Relaxed structures from a DFT study of these cases:
- MoO2Cl2 adsorbed on a full inhibitor layer of pyridine (bound by pyridine → pyridine*; 2.5 per nm²) on bare Ru(0001)
- the reaction MoO2Cl2 → MoO2Cl* + Cl* at a full inhibitor layer of pyridine (bound by pyridine → pyridine*; 2.5 per nm²) on bare Ru(0001)
- the reaction MoO2Cl2 → MoOCl2* + O* at a full inhibitor layer of pyridine (bound by pyridine → pyridine*; 2.5 per nm²) on bare Ru(0001)
- the reaction MoO2Cl2 → MoO2Cl* + Cl* at a full inhibitor layer of pyridine (bound by pyridine → pyridine*; 2.5 per nm²), less one molecule per cell, on bare Ru(0001)

They can include metastable forms and reference structures, such as a clean host or a free molecule. Learned potentials proposed many of the starting structures, and made any amorphous part.

A slab (C20Cl2H20MoN4O2Ru100), relaxed in r2SCAN+rVV10 with the first 50 atoms held:
149
Lattice="13.485 0 0 -6.7425 11.6784 0 0 0 25" pbc="T T F"
Ru 0 1.557 6
Ru 2.697 1.557 6
Ru 5.394 1.557 6
Ru 8.091 1.557 6
Ru 10.788 1.557 6
Ru -1.349 3.893 6
Ru 1.348 3.893 6
Ru 4.045 3.893 6
Ru 6.742 3.893 6
Ru 9.439 3.893 6
Ru -2.697 6.229 6
Ru 0 6.229 6
Ru 2.697 6.229 6
Ru 5.394 6.229 6
Ru 8.091 6.229 6
Ru -4.046 8.564 6
Ru -1.349 8.564 6
Ru 1.348 8.564 6
Ru 4.045 8.564 6
Ru 6.742 8.564 6
Ru -5.394 10.9 6
Ru -2.697 10.9 6
Ru 0 10.9 6
Ru 2.697 10.9 6
Ru 5.394 10.9 6
Ru 1.348 0.779 8.126
Ru 4.045 0.779 8.126
Ru 6.742 0.779 8.126
Ru 9.439 0.779 8.126
Ru 12.136 0.779 8.126
Ru 0 3.114 8.126
Ru 2.697 3.114 8.126
Ru 5.394 3.114 8.126
Ru 8.091 3.114 8.126
Ru 10.788 3.114 8.126
Ru -1.349 5.45 8.126
Ru 1.348 5.45 8.126
Ru 4.045 5.45 8.126
Ru 6.742 5.45 8.126
Ru 9.439 5.45 8.126
Ru -2.697 7.786 8.126
Ru 0 7.786 8.126
Ru 2.697 7.786 8.126
Ru 5.394 7.786 8.126
Ru 8.091 7.786 8.126
Ru -4.046 10.121 8.126
Ru -1.349 10.121 8.126
Ru 1.348 10.121 8.126
Ru 4.045 10.121 8.126
Ru 6.742 10.121 8.126
Ru -0.01 1.557 10.24
Ru 2.711 1.559 10.228
Ru 5.389 1.558 10.242
Ru 8.1 1.569 10.23
Ru 10.8 1.555 10.244
Ru -1.35 3.888 10.23
Ru 6.755 3.887 10.247
Ru -2.709 6.223 10.235
Ru 0.004 6.233 10.237
Ru 5.394 6.23 10.234
Ru -4.051 8.568 10.246
Ru 1.348 8.568 10.247
Ru 4.05 8.561 10.238
Ru 2.694 10.893 10.249
Ru 1.337 3.894 10.268
Ru 4.036 3.9 10.252
Ru 9.433 3.888 10.256
Ru 2.695 6.237 10.265
Ru 8.089 6.236 10.259
Ru -1.351 8.555 10.252
Ru 6.747 8.569 10.25
Ru -5.39 10.892 10.251
Ru -2.687 10.912 10.265
Ru -0.002 10.887 10.259
Ru 5.405 10.9 10.27
Ru 6.786 0.724 12.339
Ru 1.381 0.791 12.257
Ru 9.445 0.772 12.267
Ru 12.161 0.794 12.315
Ru 2.715 3.14 12.272
Ru 5.373 3.196 12.331
Ru -1.363 5.436 12.287
Ru 1.361 5.412 12.294
Ru 9.386 5.43 12.28
Ru 4.022 5.45 12.29
Ru 6.76 5.455 12.278
Ru -2.707 7.753 12.292
Ru 5.403 7.774 12.325
Ru -1.32 10.107 12.286
Ru 1.356 10.106 12.296
Ru 6.772 10.167 12.291
Ru 4.079 0.827 12.389
Ru 0.054 3.07 12.382
Ru 8.05 3.106 12.359
Ru 10.764 3.109 12.368
Ru -0.048 7.751 12.351
Ru 2.642 7.768 12.377
Ru 8.106 7.781 12.399
Ru 4.064 10.149 12.36
Ru -4.046 10.191 12.397
C -2.76 9.359 14.239
C -0.036 4.395 14.272
O -0.268 7.588 14.287
C 6.058 0.618 14.437
N 4.79 1.217 14.399
C -1.03 2.155 14.447
C 4.812 2.606 14.437
C 7.321 2.787 14.434
C -2.415 4.193 14.385
N -1.282 5.043 14.386
C 3.938 7.163 14.363
C -4.266 7.521 14.435
N 5.072 7.943 14.396
N -2.93 7.974 14.395
C 2.428 9.088 14.408
C 4.871 9.322 14.428
C 7.286 1.332 14.478
C 11.154 2.78 14.498
C 0.13 2.993 14.516
C 5.992 3.4 14.473
H 0.806 5.04 14.544
C 2.615 7.672 14.519
C 8.111 8.395 14.532
H -1.732 9.663 14.465
C -5.13 9.819 14.513
C 3.595 9.94 14.502
C -3.797 10.296 14.534
H 4.108 6.103 14.589
H 3.869 3.062 14.735
H 1.453 9.474 14.717
H 12.549 1.124 14.789
H 10.182 4.679 14.767
H 9.122 6.52 14.831
H 5.732 9.885 14.763
H -0.681 11.281 14.819
H 8.152 0.803 14.867
H 10.329 2.24 14.948
H 1.062 2.626 14.93
H 5.909 4.414 14.858
H 1.828 7.054 14.93
H 7.181 8.011 14.933
H -5.901 10.498 14.86
H -3.529 11.28 14.897
H 8.091 3.277 15.031
H 3.504 10.92 14.958
Mo -1.361 6.934 15.67
O -2.763 6.149 16.252
Cl 0.336 5.973 16.969
Cl -1.282 8.884 16.968

A slab (C20Cl2H20MoN4O2Ru100, net moment 0.8 μB), relaxed in r2SCAN+rVV10 with the first 50 atoms held:
149
Lattice="13.485 0 0 -6.7425 11.6784 0 0 0 25" pbc="T T F"
Ru 0 1.557 6
Ru 2.697 1.557 6
Ru 5.394 1.557 6
Ru 8.091 1.557 6
Ru 10.788 1.557 6
Ru -1.349 3.893 6
Ru 1.348 3.893 6
Ru 4.045 3.893 6
Ru 6.742 3.893 6
Ru 9.439 3.893 6
Ru -2.697 6.229 6
Ru 0 6.229 6
Ru 2.697 6.229 6
Ru 5.394 6.229 6
Ru 8.091 6.229 6
Ru -4.046 8.564 6
Ru -1.349 8.564 6
Ru 1.348 8.564 6
Ru 4.045 8.564 6
Ru 6.742 8.564 6
Ru -5.394 10.9 6
Ru -2.697 10.9 6
Ru 0 10.9 6
Ru 2.697 10.9 6
Ru 5.394 10.9 6
Ru 1.348 0.779 8.126
Ru 4.045 0.779 8.126
Ru 6.742 0.779 8.126
Ru 9.439 0.779 8.126
Ru 12.136 0.779 8.126
Ru 0 3.114 8.126
Ru 2.697 3.114 8.126
Ru 5.394 3.114 8.126
Ru 8.091 3.114 8.126
Ru 10.788 3.114 8.126
Ru -1.349 5.45 8.126
Ru 1.348 5.45 8.126
Ru 4.045 5.45 8.126
Ru 6.742 5.45 8.126
Ru 9.439 5.45 8.126
Ru -2.697 7.786 8.126
Ru 0 7.786 8.126
Ru 2.697 7.786 8.126
Ru 5.394 7.786 8.126
Ru 8.091 7.786 8.126
Ru -4.046 10.121 8.126
Ru -1.349 10.121 8.126
Ru 1.348 10.121 8.126
Ru 4.045 10.121 8.126
Ru 6.742 10.121 8.126
Ru -0.01 1.558 10.241
Ru 2.71 1.559 10.229
Ru 5.388 1.557 10.243
Ru 8.099 1.568 10.231
Ru 10.799 1.555 10.245
Ru -1.35 3.885 10.227
Ru 6.754 3.886 10.247
Ru -2.709 6.223 10.235
Ru 0.006 6.236 10.238
Ru 5.394 6.23 10.235
Ru -4.054 8.571 10.244
Ru 1.349 8.568 10.247
Ru 4.051 8.561 10.238
Ru 2.694 10.894 10.249
Ru 1.336 3.894 10.269
Ru 4.035 3.9 10.253
Ru 9.432 3.889 10.257
Ru 2.697 6.235 10.265
Ru 8.09 6.234 10.259
Ru -1.349 8.555 10.251
Ru 6.748 8.569 10.252
Ru -5.391 10.893 10.253
Ru -2.688 10.912 10.265
Ru -0.002 10.889 10.259
Ru 5.404 10.9 10.269
Ru 6.785 0.724 12.339
Ru 1.381 0.792 12.26
Ru 9.444 0.772 12.268
Ru 12.162 0.789 12.312
Ru 2.712 3.14 12.274
Ru 5.37 3.194 12.331
Ru -1.362 5.439 12.281
Ru 1.362 5.413 12.295
Ru 4.022 5.449 12.291
Ru 9.389 5.43 12.282
Ru 6.759 5.454 12.278
Ru -2.705 7.754 12.286
Ru 5.406 7.773 12.326
Ru -1.32 10.107 12.287
Ru 1.356 10.108 12.294
Ru 6.769 10.17 12.292
Ru 4.075 0.825 12.392
Ru 0.046 3.071 12.385
Ru 8.048 3.106 12.358
Ru 10.761 3.107 12.364
Ru -0.038 7.755 12.351
Ru 2.648 7.768 12.373
Ru 8.107 7.778 12.396
Ru 4.062 10.15 12.358
Ru -4.051 10.187 12.398
C -2.739 9.339 14.235
C -0.048 4.428 14.273
O -0.22 7.62 14.277
C 6.061 0.618 14.438
N 4.794 1.218 14.395
C -1.068 2.207 14.447
C 4.815 2.607 14.437
C 7.323 2.788 14.435
C -2.426 4.26 14.381
N -1.286 5.091 14.372
C 3.955 7.163 14.364
C -4.23 7.496 14.438
N 5.091 7.94 14.396
N -2.902 7.954 14.38
C 2.451 9.093 14.411
C 4.894 9.319 14.425
C 7.289 1.332 14.48
C 11.123 2.845 14.497
C 0.103 3.027 14.522
C 5.994 3.401 14.474
H 0.799 5.067 14.545
C 2.634 7.677 14.516
C 8.141 8.362 14.533
H -1.71 9.646 14.455
C -5.107 9.788 14.514
C 3.619 9.941 14.502
C -3.777 10.272 14.534
H 4.122 6.103 14.594
H 3.872 3.061 14.737
H 1.477 9.479 14.719
H 12.495 1.17 14.778
H 10.176 4.758 14.759
H 9.163 6.495 14.836
H 5.758 9.882 14.754
H -0.679 11.282 14.825
H 8.153 0.802 14.872
H 1.028 2.649 14.941
H 5.912 4.414 14.86
H 1.846 7.063 14.928
H 7.214 7.975 14.94
H -5.881 10.462 14.864
H -3.513 11.255 14.903
H 10.293 2.319 14.955
H 8.092 3.278 15.032
H 3.533 10.922 14.957
Mo -1.294 6.979 15.715
O -2.67 6.214 16.373
Cl -1.157 8.998 16.928
Cl 0.464 6.021 16.958

A slab (C20Cl2H20MoN4O2Ru100), relaxed in r2SCAN+rVV10 with the first 50 atoms held:
149
Lattice="13.485 0 0 -6.7425 11.6784 0 0 0 25" pbc="T T F"
Ru 0 1.557 6
Ru 2.697 1.557 6
Ru 5.394 1.557 6
Ru 8.091 1.557 6
Ru 10.788 1.557 6
Ru -1.349 3.893 6
Ru 1.348 3.893 6
Ru 4.045 3.893 6
Ru 6.742 3.893 6
Ru 9.439 3.893 6
Ru -2.697 6.229 6
Ru 0 6.229 6
Ru 2.697 6.229 6
Ru 5.394 6.229 6
Ru 8.091 6.229 6
Ru -4.046 8.564 6
Ru -1.349 8.564 6
Ru 1.348 8.564 6
Ru 4.045 8.564 6
Ru 6.742 8.564 6
Ru -5.394 10.9 6
Ru -2.697 10.9 6
Ru 0 10.9 6
Ru 2.697 10.9 6
Ru 5.394 10.9 6
Ru 1.348 0.779 8.126
Ru 4.045 0.779 8.126
Ru 6.742 0.779 8.126
Ru 9.439 0.779 8.126
Ru 12.136 0.779 8.126
Ru 0 3.114 8.126
Ru 2.697 3.114 8.126
Ru 5.394 3.114 8.126
Ru 8.091 3.114 8.126
Ru 10.788 3.114 8.126
Ru -1.349 5.45 8.126
Ru 1.348 5.45 8.126
Ru 4.045 5.45 8.126
Ru 6.742 5.45 8.126
Ru 9.439 5.45 8.126
Ru -2.697 7.786 8.126
Ru 0 7.786 8.126
Ru 2.697 7.786 8.126
Ru 5.394 7.786 8.126
Ru 8.091 7.786 8.126
Ru -4.046 10.121 8.126
Ru -1.349 10.121 8.126
Ru 1.348 10.121 8.126
Ru 4.045 10.121 8.126
Ru 6.742 10.121 8.126
Ru 10.788 1.544 10.241
Ru 5.406 1.564 10.215
Ru 8.084 1.563 10.238
Ru -1.346 3.899 10.243
Ru 6.75 3.898 10.24
Ru -2.692 6.232 10.23
Ru 0.007 6.222 10.244
Ru 5.39 6.221 10.244
Ru 8.095 6.221 10.233
Ru 1.36 8.55 10.247
Ru 4.042 8.56 10.236
Ru -5.387 10.893 10.224
Ru 2.696 10.893 10.232
Ru 0.009 1.56 10.256
Ru 2.699 1.56 10.254
Ru 1.347 3.889 10.273
Ru 4.027 3.876 10.269
Ru 9.426 3.887 10.271
Ru 2.689 6.223 10.261
Ru -4.038 8.557 10.268
Ru -1.351 8.558 10.262
Ru 6.744 8.562 10.268
Ru -2.693 10.915 10.276
Ru -0.01 10.888 10.25
Ru 5.397 10.887 10.267
Ru 9.43 0.779 12.258
Ru 12.133 0.805 12.287
Ru -0.023 3.104 12.297
Ru 2.685 3.129 12.305
Ru 8.056 3.063 12.346
Ru 10.797 3.079 12.277
Ru -1.356 5.445 12.257
Ru 4.043 5.434 12.276
Ru 6.728 5.473 12.276
Ru -0.003 7.799 12.27
Ru 5.396 7.783 12.316
Ru -4.065 10.141 12.311
Ru -1.303 10.076 12.286
Ru 1.345 10.085 12.286
Ru 6.762 10.138 12.282
Ru 1.342 0.735 12.362
Ru 6.789 0.678 12.352
Ru 5.37 3.178 12.36
Ru 1.321 5.435 12.38
Ru 9.431 5.395 12.376
Ru -2.654 7.791 12.378
Ru 2.683 7.763 12.354
Ru 8.062 7.777 12.376
Ru 4.035 10.177 12.386
Ru 4.089 0.825 12.454
O -5.224 11.083 13.939
Cl 12.105 2.334 14.286
C 6.005 0.458 14.421
N 4.846 1.27 14.425
C 7.592 2.423 14.441
C 5.098 2.683 14.433
C -3.199 5.882 14.382
C 7.955 6.704 14.445
N -2.696 7.192 14.437
C 3.954 7.436 14.417
N 5.177 8.078 14.399
C 5.15 9.468 14.381
C 2.714 9.553 14.383
C 7.326 0.99 14.466
C 6.407 3.24 14.472
N 1.116 5.438 14.53
C 8.892 5.597 14.473
H -0.663 6.522 14.489
C 8.461 8.031 14.497
C 2.703 8.113 14.491
C -3.589 8.214 14.451
C 3.961 10.245 14.53
Mo 2.784 0.725 14.603
H 6.097 9.941 14.64
H -2.494 5.125 14.724
H 4.009 6.387 14.703
H 1.792 10.067 14.664
H 6.478 4.256 14.843
H 2.876 4.438 14.814
H 6.932 6.556 14.777
H -3.189 9.163 14.784
H -0.916 11.126 14.778
H 8.107 0.346 14.857
H 4.305 3.238 14.909
H 8.584 4.672 14.939
H 7.872 8.832 14.922
H 4.015 11.25 14.933
H 8.47 2.755 14.99
H 1.853 7.642 14.962
C 0.059 6.024 15.131
O 2.181 2.164 15.269
C 2.042 4.892 15.329
Cl -3.381 10.975 16.395
C -0.106 6.065 16.502
C 1.953 4.891 16.711
H -0.98 6.563 16.902
H 2.732 4.408 17.286
C 0.856 5.482 17.318
H 0.755 5.491 18.396

A slab (C20Cl2H20MoN4O2Ru100), relaxed in r2SCAN+rVV10 with the first 50 atoms held:
149
Lattice="13.485 0 0 -6.7425 11.6784 0 0 0 25" pbc="T T F"
Ru 0 1.557 6
Ru 2.697 1.557 6
Ru 5.394 1.557 6
Ru 8.091 1.557 6
Ru 10.788 1.557 6
Ru -1.349 3.893 6
Ru 1.348 3.893 6
Ru 4.045 3.893 6
Ru 6.742 3.893 6
Ru 9.439 3.893 6
Ru -2.697 6.229 6
Ru 0 6.229 6
Ru 2.697 6.229 6
Ru 5.394 6.229 6
Ru 8.091 6.229 6
Ru -4.046 8.564 6
Ru -1.349 8.564 6
Ru 1.348 8.564 6
Ru 4.045 8.564 6
Ru 6.742 8.564 6
Ru -5.394 10.9 6
Ru -2.697 10.9 6
Ru 0 10.9 6
Ru 2.697 10.9 6
Ru 5.394 10.9 6
Ru 1.348 0.779 8.126
Ru 4.045 0.779 8.126
Ru 6.742 0.779 8.126
Ru 9.439 0.779 8.126
Ru 12.136 0.779 8.126
Ru 0 3.114 8.126
Ru 2.697 3.114 8.126
Ru 5.394 3.114 8.126
Ru 8.091 3.114 8.126
Ru 10.788 3.114 8.126
Ru -1.349 5.45 8.126
Ru 1.348 5.45 8.126
Ru 4.045 5.45 8.126
Ru 6.742 5.45 8.126
Ru 9.439 5.45 8.126
Ru -2.697 7.786 8.126
Ru 0 7.786 8.126
Ru 2.697 7.786 8.126
Ru 5.394 7.786 8.126
Ru 8.091 7.786 8.126
Ru -4.046 10.121 8.126
Ru -1.349 10.121 8.126
Ru 1.348 10.121 8.126
Ru 4.045 10.121 8.126
Ru 6.742 10.121 8.126
Ru 0.014 1.556 10.246
Ru 5.401 1.552 10.231
Ru 8.096 1.564 10.23
Ru 10.787 1.568 10.228
Ru -1.365 3.886 10.236
Ru 4.034 3.877 10.25
Ru 6.748 3.899 10.224
Ru -2.7 6.221 10.235
Ru 0.007 6.228 10.208
Ru 2.698 6.216 10.236
Ru 5.389 6.239 10.234
Ru 8.096 6.23 10.249
Ru 1.351 8.568 10.24
Ru 4.057 8.558 10.232
Ru 0.003 10.881 10.244
Ru 2.683 10.899 10.227
Ru 5.405 10.899 10.24
Ru 2.711 1.54 10.273
Ru 1.345 3.865 10.258
Ru 9.439 3.884 10.251
Ru -4.04 8.568 10.253
Ru -1.352 8.563 10.254
Ru 6.738 8.562 10.252
Ru -5.359 10.902 10.275
Ru -2.697 10.93 10.279
Ru 6.822 0.684 12.323
Ru 12.196 0.738 12.295
Ru 9.48 0.791 12.259
Ru 10.791 3.048 12.3
Ru 2.698 3.114 12.3
Ru 8.085 3.109 12.348
Ru 5.381 3.157 12.292
Ru -1.385 5.433 12.333
Ru 1.351 5.437 12.301
Ru 4.034 5.435 12.261
Ru 9.407 5.442 12.286
Ru 6.706 5.455 12.262
Ru -2.685 7.747 12.342
Ru 2.669 7.736 12.305
Ru -0.017 7.79 12.261
Ru -1.301 10.08 12.285
Ru 1.383 10.051 12.347
Ru 4.041 10.151 12.322
Ru 6.745 10.198 12.311
Ru -0.023 3.091 12.384
Ru 5.355 7.794 12.355
Ru 8.031 7.751 12.371
Ru -3.993 10.106 12.39
Ru 1.428 0.711 12.562
Ru 4.044 0.83 12.594
O 13.394 0.04 13.701
C 9.242 6.818 14.256
C 6.201 0.611 14.398
C 7.524 1.136 14.418
N 5.046 1.423 14.394
C 5.299 2.834 14.378
C 6.619 3.383 14.419
C -1.252 3.519 14.417
C 1.099 4.124 14.389
N 0.866 5.463 14.354
H 9.25 5.724 14.436
C -0.472 5.86 14.354
N -3.003 7.43 14.402
C 3.548 7.495 14.409
N 4.763 8.17 14.397
C 2.131 9.571 14.423
C 4.63 9.559 14.435
C 7.789 2.565 14.45
C 0.102 3.113 14.546
C -1.546 4.934 14.455
C 8.006 7.494 14.507
C 2.273 8.121 14.46
C -2.98 8.788 14.451
C 8.043 8.908 14.457
C -4.167 9.595 14.479
C 3.407 10.267 14.484
H 2.126 3.86 14.605
H 11.458 2.817 14.726
H 3.607 6.443 14.688
H -0.654 6.885 14.671
H 5.512 10.11 14.734
H 8.296 0.472 14.789
H 4.514 3.409 14.848
H 6.69 4.416 14.753
H 1.459 7.514 14.83
H -2.052 9.224 14.811
H 7.201 9.465 14.838
H -0.711 11.295 14.791
H -2.462 5.262 14.917
H 7.13 6.977 14.882
H 3.456 11.284 14.858
Mo 3.056 0.79 14.979
H 0.361 2.148 14.961
H 8.658 2.917 14.997
H 1.305 9.984 15.005
H -4.164 10.355 15.253
O 2.886 2.38 15.485
Cl 1.111 0.174 16.272
Cl -2.436 11.271 16.618

A slab (C15Cl2H15MoN3O2Ru100), relaxed in r2SCAN+rVV10 with the first 50 atoms held:
138
Lattice="13.485 0 0 -6.7425 11.6784 0 0 0 22.5" pbc="T T F"
Ru 0 1.557 6
Ru 2.697 1.557 6
Ru 5.394 1.557 6
Ru 8.091 1.557 6
Ru 10.788 1.557 6
Ru -1.349 3.893 6
Ru 1.348 3.893 6
Ru 4.045 3.893 6
Ru 6.742 3.893 6
Ru 9.439 3.893 6
Ru -2.697 6.229 6
Ru 0 6.229 6
Ru 2.697 6.229 6
Ru 5.394 6.229 6
Ru 8.091 6.229 6
Ru -4.046 8.564 6
Ru -1.349 8.564 6
Ru 1.348 8.564 6
Ru 4.045 8.564 6
Ru 6.742 8.564 6
Ru -5.394 10.9 6
Ru -2.697 10.9 6
Ru 0 10.9 6
Ru 2.697 10.9 6
Ru 5.394 10.9 6
Ru 1.348 0.779 8.126
Ru 4.045 0.779 8.126
Ru 6.742 0.779 8.126
Ru 9.439 0.779 8.126
Ru 12.136 0.779 8.126
Ru 0 3.114 8.126
Ru 2.697 3.114 8.126
Ru 5.394 3.114 8.126
Ru 8.091 3.114 8.126
Ru 10.788 3.114 8.126
Ru -1.349 5.45 8.126
Ru 1.348 5.45 8.126
Ru 4.045 5.45 8.126
Ru 6.742 5.45 8.126
Ru 9.439 5.45 8.126
Ru -2.697 7.786 8.126
Ru 0 7.786 8.126
Ru 2.697 7.786 8.126
Ru 5.394 7.786 8.126
Ru 8.091 7.786 8.126
Ru -4.046 10.121 8.126
Ru -1.349 10.121 8.126
Ru 1.348 10.121 8.126
Ru 4.045 10.121 8.126
Ru 6.742 10.121 8.126
Ru 2.691 1.543 10.225
Ru 8.094 1.548 10.25
Ru -0.001 1.55 10.243
Ru 10.787 1.562 10.23
Ru -1.353 3.874 10.247
Ru 1.344 3.899 10.249
Ru 4.043 3.909 10.243
Ru 9.463 3.897 10.215
Ru -2.711 6.232 10.241
Ru 0.014 6.225 10.224
Ru -4.05 8.569 10.25
Ru -1.356 8.57 10.247
Ru 4.05 8.559 10.239
Ru 6.748 8.56 10.245
Ru 5.412 1.551 10.259
Ru 6.745 3.89 10.253
Ru 2.697 6.224 10.258
Ru 5.398 6.225 10.263
Ru 8.076 6.223 10.275
Ru 1.352 8.574 10.255
Ru -5.391 10.886 10.259
Ru -2.692 10.885 10.258
Ru -0.002 10.898 10.269
Ru 2.693 10.887 10.254
Ru 5.392 10.887 10.268
Ru 1.324 0.763 12.267
Ru 4.034 0.796 12.277
Ru 9.483 0.791 12.29
Ru 12.146 0.767 12.277
Ru 0.01 3.052 12.339
Ru 2.719 3.101 12.267
Ru 5.358 3.115 12.275
Ru 8.171 3.112 12.321
Ru 1.315 5.419 12.341
Ru 4.026 5.449 12.291
Ru 9.425 5.438 12.273
Ru -1.39 5.457 12.312
Ru -2.687 7.778 12.309
Ru -0.009 7.781 12.264
Ru 5.398 7.771 12.322
Ru -1.314 10.099 12.307
Ru 1.325 10.114 12.315
Ru 6.752 10.171 12.288
Ru 6.761 0.751 12.368
Ru 10.805 3.093 12.381
Ru 6.724 5.408 12.358
Ru 2.635 7.765 12.371
Ru 8.099 7.775 12.371
Ru 4.048 10.14 12.363
Ru -4.072 10.17 12.422
Cl 4.012 2.319 14.256
O 6.791 1.01 14.441
C -1.817 3.564 14.429
C 0.669 3.7 14.449
N 0.708 5.088 14.366
C -0.539 5.712 14.385
C 3.85 7.17 14.35
C -4.211 7.438 14.417
N -2.889 7.881 14.393
N 5.036 7.884 14.395
C -2.691 9.243 14.368
C 2.475 9.194 14.426
C 4.919 9.264 14.435
C -0.517 2.93 14.516
C -1.773 5.014 14.463
C 2.561 7.766 14.52
C 8.154 8.301 14.517
C -5.073 9.731 14.497
C 3.688 9.967 14.517
Mo 7.575 2.63 14.556
H 3.957 6.102 14.585
H -1.658 9.561 14.566
C -3.732 10.201 14.563
H 1.608 3.247 14.741
H 9.141 6.399 14.712
H -0.531 6.765 14.668
H 1.537 9.679 14.709
H 5.822 9.78 14.737
H -5.844 10.413 14.837
H -0.449 1.915 14.893
H 10.825 3.08 14.926
Cl 6.587 4.812 14.923
H -2.621 5.551 14.861
H 1.752 7.161 14.908
H 7.228 7.918 14.93
H 3.657 10.964 14.943
H -3.486 11.183 14.946
O 8.935 2.587 15.585

A slab (C15Cl2H15MoN3O2Ru100), relaxed in r2SCAN+rVV10 with the first 50 atoms held:
138
Lattice="13.485 0 0 -6.7425 11.6784 0 0 0 22.5" pbc="T T F"
Ru 0 1.557 6
Ru 2.697 1.557 6
Ru 5.394 1.557 6
Ru 8.091 1.557 6
Ru 10.788 1.557 6
Ru -1.349 3.893 6
Ru 1.348 3.893 6
Ru 4.045 3.893 6
Ru 6.742 3.893 6
Ru 9.439 3.893 6
Ru -2.697 6.229 6
Ru 0 6.229 6
Ru 2.697 6.229 6
Ru 5.394 6.229 6
Ru 8.091 6.229 6
Ru -4.046 8.564 6
Ru -1.349 8.564 6
Ru 1.348 8.564 6
Ru 4.045 8.564 6
Ru 6.742 8.564 6
Ru -5.394 10.9 6
Ru -2.697 10.9 6
Ru 0 10.9 6
Ru 2.697 10.9 6
Ru 5.394 10.9 6
Ru 1.348 0.779 8.126
Ru 4.045 0.779 8.126
Ru 6.742 0.779 8.126
Ru 9.439 0.779 8.126
Ru 12.136 0.779 8.126
Ru 0 3.114 8.126
Ru 2.697 3.114 8.126
Ru 5.394 3.114 8.126
Ru 8.091 3.114 8.126
Ru 10.788 3.114 8.126
Ru -1.349 5.45 8.126
Ru 1.348 5.45 8.126
Ru 4.045 5.45 8.126
Ru 6.742 5.45 8.126
Ru 9.439 5.45 8.126
Ru -2.697 7.786 8.126
Ru 0 7.786 8.126
Ru 2.697 7.786 8.126
Ru 5.394 7.786 8.126
Ru 8.091 7.786 8.126
Ru -4.046 10.121 8.126
Ru -1.349 10.121 8.126
Ru 1.348 10.121 8.126
Ru 4.045 10.121 8.126
Ru 6.742 10.121 8.126
Ru -0.007 1.545 10.241
Ru 2.697 1.549 10.229
Ru 8.094 1.558 10.221
Ru -1.361 3.879 10.248
Ru 1.351 3.89 10.239
Ru 9.452 3.886 10.225
Ru -2.707 6.227 10.238
Ru 0.011 6.227 10.226
Ru 5.392 6.22 10.25
Ru -4.043 8.573 10.244
Ru -1.353 8.564 10.243
Ru 4.041 8.562 10.246
Ru 6.748 8.568 10.238
Ru -2.697 10.9 10.248
Ru 5.387 1.566 10.262
Ru 10.789 1.565 10.254
Ru 4.051 3.9 10.273
Ru 6.742 3.88 10.269
Ru 2.701 6.222 10.255
Ru 8.078 6.229 10.26
Ru 1.354 8.568 10.275
Ru -5.394 10.886 10.257
Ru -0.006 10.894 10.257
Ru 2.704 10.887 10.257
Ru 5.385 10.889 10.27
Ru 1.355 0.775 12.267
Ru 4.017 0.797 12.274
Ru 6.744 0.756 12.28
Ru 9.434 0.799 12.31
Ru 12.147 0.76 12.284
Ru 0.004 3.043 12.333
Ru 2.697 3.094 12.277
Ru 8.132 3.113 12.322
Ru -1.384 5.449 12.32
Ru 1.327 5.407 12.337
Ru 4.026 5.432 12.306
Ru 9.436 5.444 12.266
Ru 6.738 5.485 12.341
Ru -2.679 7.77 12.302
Ru -0.011 7.777 12.272
Ru 5.416 7.781 12.302
Ru 8.115 7.796 12.344
Ru -1.342 10.104 12.299
Ru 1.31 10.129 12.304
Ru 6.748 10.175 12.285
Ru 5.345 3.078 12.376
Ru 10.789 3.098 12.383
Ru 2.643 7.759 12.398
Ru 4.053 10.112 12.382
Ru -4.067 10.185 12.436
Cl 7.962 0.214 14.311
C 4.073 7.033 14.333
C -1.777 3.521 14.446
C 0.714 3.659 14.41
N 0.742 5.048 14.358
O 6.942 5.494 14.407
C -0.506 5.67 14.394
C -4.142 7.467 14.418
N 5.182 7.847 14.373
N -2.826 7.91 14.386
C 4.961 9.212 14.433
C -2.634 9.277 14.35
C -0.474 2.883 14.501
Mo 7.337 3.756 14.543
C -1.739 4.971 14.479
H 4.289 5.969 14.523
C 8.22 8.324 14.501
C 2.538 8.911 14.512
H -1.598 9.596 14.543
C -5.017 9.757 14.499
C 3.678 9.803 14.532
C 2.746 7.509 14.557
C -3.677 10.229 14.57
H 1.666 3.202 14.681
H 9.208 6.427 14.701
H -0.491 6.72 14.687
H 5.825 9.793 14.733
H 1.579 9.295 14.837
H -5.793 10.428 14.848
H -0.398 1.867 14.872
Cl 5.215 2.777 14.884
H -2.587 5.499 14.889
H 1.996 6.817 14.916
H 7.294 7.92 14.894
H 10.873 3.039 14.956
H 3.576 10.785 14.976
H -3.432 11.209 14.96
O 8.606 3.443 15.641
